Relaxed structures: Fm-3m Rh(110) on P42/mnm SnO2(100)

3 cells of Rh(110) on 2 of SnO2(100), with [1-1-2] along [010]; the film is strained by +2.2% and −2.5% in the plane and +0.3% along its normal. The learned potential PET-MAD placed the film on the substrate, for up to three pairs of terminations. DFT then relaxed up to 6 Å on each side of the interface, with the rest of the substrate held and the rest of the film rigid, and the same atoms of each slab alone.

The interface (O32Rh27Sn16), relaxed in r2SCAN+rVV10:
75
Lattice="0 4.7519 0 -6.4097 0 0 0 0 44.8" pbc="T T F"
O -3.206 1.725 7.063
O -0.001 1.725 7.063
Sn -4.808 2.321 8.098
Sn -1.603 2.321 8.098
O -3.205 3.425 8.957
O 0 3.425 8.957
O -4.809 0.973 9.615
O -1.604 0.973 9.615
Sn -3.206 0.005 10.499
Sn -0.001 0.005 10.499
O -4.809 3.822 11.407
O -1.604 3.822 11.407
O -3.205 1.451 11.959
O 0 1.451 11.959
Sn -4.807 2.376 12.871
Sn -1.602 2.376 12.871
O -3.205 3.3 13.795
O 0 3.3 13.795
O -4.807 0.923 14.324
O -1.602 0.923 14.324
Sn -3.205 0 15.247
Sn 0 0 15.247
O -4.807 3.828 16.171
O -1.602 3.828 16.171
O -3.205 1.452 16.7
O 0 1.452 16.7
Sn -4.807 2.376 17.623
Sn -1.602 2.376 17.623
O -3.205 3.3 18.547
O 0 3.3 18.547
O -4.807 0.923 19.076
O -1.602 0.923 19.076
Sn -3.205 0 19.999
Sn 0 0 19.999
O -4.811 3.813 20.893
O -1.599 3.814 20.901
O -3.202 1.426 21.479
O -0.005 1.432 21.475
Sn -4.819 2.382 22.361
Sn -1.593 2.388 22.38
O -3.215 3.349 23.194
O -6.401 3.363 23.26
O -4.805 0.978 23.877
O -1.615 0.985 23.901
Sn -3.213 4.708 24.679
Sn -6.4 4.743 24.835
O -1.624 3.584 25.433
O -4.81 3.578 25.573
Rh -6.2 1.433 27.143
Rh -4.114 4.619 27.207
Rh -1.936 2.958 27.25
Rh -1.933 0.634 28.429
Rh -4.095 2.215 28.486
Rh -6.239 3.817 28.498
Rh -6.216 1.443 29.832
Rh -1.962 3.014 29.82
Rh -4.088 4.608 29.813
Rh -1.949 0.635 31.174
Rh -4.081 2.23 31.181
Rh -6.229 3.806 31.182
Rh -6.221 1.429 32.517
Rh -1.948 3.013 32.517
Rh -4.085 4.597 32.517
Rh -1.948 0.636 33.811
Rh -4.085 2.22 33.811
Rh -6.222 3.804 33.811
Rh -6.223 1.433 35.181
Rh -1.95 3.017 35.181
Rh -4.087 4.601 35.181
Rh -1.949 0.638 36.541
Rh -4.086 2.222 36.541
Rh -6.222 3.806 36.541
Rh -6.219 1.425 37.745
Rh -1.946 3.009 37.745
Rh -4.083 4.593 37.745

The strained slab of Fm-3m Rh(110) alone (Rh27), relaxed in r2SCAN+rVV10:
27
Lattice="0 4.7519 0 -6.4097 0 0 0 0 24" pbc="T T F"
Rh -6.23 1.394 6.761
Rh -1.957 2.978 6.761
Rh -4.093 4.562 6.761
Rh -1.96 0.607 7.968
Rh -4.096 2.19 7.968
Rh -6.233 3.774 7.968
Rh -6.234 1.399 9.321
Rh -1.96 2.983 9.321
Rh -4.097 4.567 9.321
Rh -1.959 0.606 10.689
Rh -4.096 2.19 10.689
Rh -6.232 3.774 10.689
Rh -6.232 1.397 12.011
Rh -1.959 2.981 12.011
Rh -4.095 4.565 12.011
Rh -1.959 0.605 13.305
Rh -4.095 2.189 13.305
Rh -6.232 3.773 13.305
Rh -6.234 1.401 14.675
Rh -1.961 2.985 14.675
Rh -4.097 4.569 14.675
Rh -1.959 0.606 16.035
Rh -4.096 2.19 16.035
Rh -6.232 3.774 16.035
Rh -6.23 1.394 17.239
Rh -1.956 2.978 17.239
Rh -4.093 4.562 17.239
